Relaxed structures: Bi(0001) on N-ended TaN(0001) (tungsten carbide structure)

The metal film is strained to fit the substrate, and the learned potential PET-MAD placed it. DFT then relaxed the substrate's upper half and the film's two nearest planes, with the rest of the film rigid.

The substrate's slab alone (48 N and 48 Ta atoms), relaxed in r2SCAN+rVV10:
96
Lattice="-5.8596 10.1492 0 -11.7193 0 0 0 0 30.048" pbc="T T F"
Ta -13.18 2.534 5.5
Ta -10.25 2.534 5.5
Ta -7.32 2.534 5.5
Ta -4.39 2.534 5.5
Ta -14.645 5.072 5.5
Ta -11.715 5.072 5.5
Ta -8.785 5.072 5.5
Ta -5.855 5.072 5.5
Ta -16.11 7.609 5.5
Ta -13.18 7.609 5.5
Ta -10.25 7.609 5.5
Ta -7.32 7.609 5.5
Ta -17.575 10.146 5.5
Ta -14.645 10.146 5.5
Ta -11.715 10.146 5.5
Ta -8.785 10.146 5.5
N -11.72 1.692 6.962
N -8.79 1.692 6.962
N -5.86 1.692 6.962
N -2.93 1.692 6.962
N -13.185 4.23 6.962
N -10.255 4.23 6.962
N -7.325 4.23 6.962
N -4.395 4.23 6.962
N -14.649 6.767 6.962
N -11.72 6.767 6.962
N -8.79 6.767 6.962
N -5.86 6.767 6.962
N -16.114 9.304 6.962
N -13.185 9.304 6.962
N -10.255 9.304 6.962
N -7.325 9.304 6.962
Ta -8.79 0 8.377
Ta -5.86 0 8.377
Ta -2.93 0 8.377
Ta 0 0 8.377
Ta -10.254 2.537 8.377
Ta -7.325 2.537 8.377
Ta -4.395 2.537 8.377
Ta -1.465 2.537 8.377
Ta -11.719 5.075 8.377
Ta -8.789 5.075 8.377
Ta -5.86 5.075 8.377
Ta -2.93 5.075 8.377
Ta -13.184 7.612 8.377
Ta -10.254 7.612 8.377
Ta -7.325 7.612 8.377
Ta -4.395 7.612 8.377
N -11.719 1.692 9.773
N -8.789 1.692 9.773
N -5.859 1.692 9.773
N -2.93 1.692 9.773
N -13.184 4.229 9.773
N -10.254 4.229 9.773
N -7.324 4.229 9.773
N -4.395 4.229 9.773
N -14.649 6.766 9.773
N -11.719 6.766 9.773
N -8.789 6.766 9.773
N -5.859 6.766 9.773
N -16.114 9.303 9.773
N -13.184 9.303 9.773
N -10.254 9.303 9.773
N -7.324 9.303 9.773
Ta -11.719 0.001 11.346
Ta -8.789 0.001 11.346
Ta -5.859 0.001 11.346
Ta -2.929 0.001 11.346
Ta -13.184 2.538 11.346
Ta -10.254 2.538 11.346
Ta -7.324 2.538 11.346
Ta -4.394 2.538 11.346
Ta -14.649 5.076 11.346
Ta -11.719 5.076 11.346
Ta -8.789 5.076 11.346
Ta -5.859 5.076 11.346
Ta -16.113 7.613 11.346
Ta -13.184 7.613 11.346
Ta -10.254 7.613 11.346
Ta -7.324 7.613 11.346
N -11.718 1.693 12.383
N -8.789 1.693 12.383
N -5.859 1.693 12.383
N -2.929 1.693 12.383
N -13.183 4.23 12.383
N -10.253 4.23 12.383
N -7.324 4.23 12.383
N -4.394 4.23 12.383
N -14.648 6.767 12.383
N -11.718 6.767 12.383
N -8.789 6.767 12.383
N -5.859 6.767 12.383
N -16.113 9.305 12.383
N -13.183 9.305 12.383
N -10.253 9.305 12.383
N -7.324 9.305 12.383

The strained film alone (42 Bi atoms), relaxed in r2SCAN+rVV10:
42
Lattice="-5.8596 10.1492 0 -11.7193 0 0 0 0 30.048" pbc="T T F"
Bi -2.711 1.149 14.415
Bi -10.245 2.599 14.415
Bi -6.059 4.048 14.415
Bi -13.593 5.498 14.415
Bi -9.408 6.948 14.415
Bi -5.222 8.398 14.415
Bi -12.756 9.848 14.415
Bi -9.407 0.182 16.064
Bi -5.222 1.632 16.064
Bi -12.756 3.082 16.064
Bi -8.57 4.532 16.064
Bi -4.385 5.982 16.064
Bi -11.919 7.432 16.064
Bi -7.733 8.882 16.064
Bi -11.917 0.665 18.641
Bi -7.731 2.115 18.641
Bi -3.546 3.565 18.641
Bi -11.08 5.015 18.641
Bi -6.894 6.465 18.641
Bi -14.428 7.915 18.641
Bi -10.242 9.364 18.641
Bi -2.709 1.148 20.254
Bi -10.242 2.598 20.254
Bi -6.057 4.048 20.254
Bi -13.591 5.498 20.254
Bi -9.405 6.948 20.254
Bi -5.22 8.398 20.254
Bi -12.754 9.848 20.254
Bi -9.405 0.182 22.652
Bi -5.22 1.632 22.652
Bi -12.754 3.082 22.652
Bi -8.568 4.531 22.652
Bi -4.383 5.981 22.652
Bi -11.917 7.431 22.652
Bi -7.731 8.881 22.652
Bi -11.917 0.665 24.265
Bi -7.731 2.115 24.265
Bi -3.546 3.565 24.265
Bi -11.08 5.015 24.265
Bi -6.894 6.465 24.265
Bi -14.428 7.915 24.265
Bi -10.242 9.364 24.265
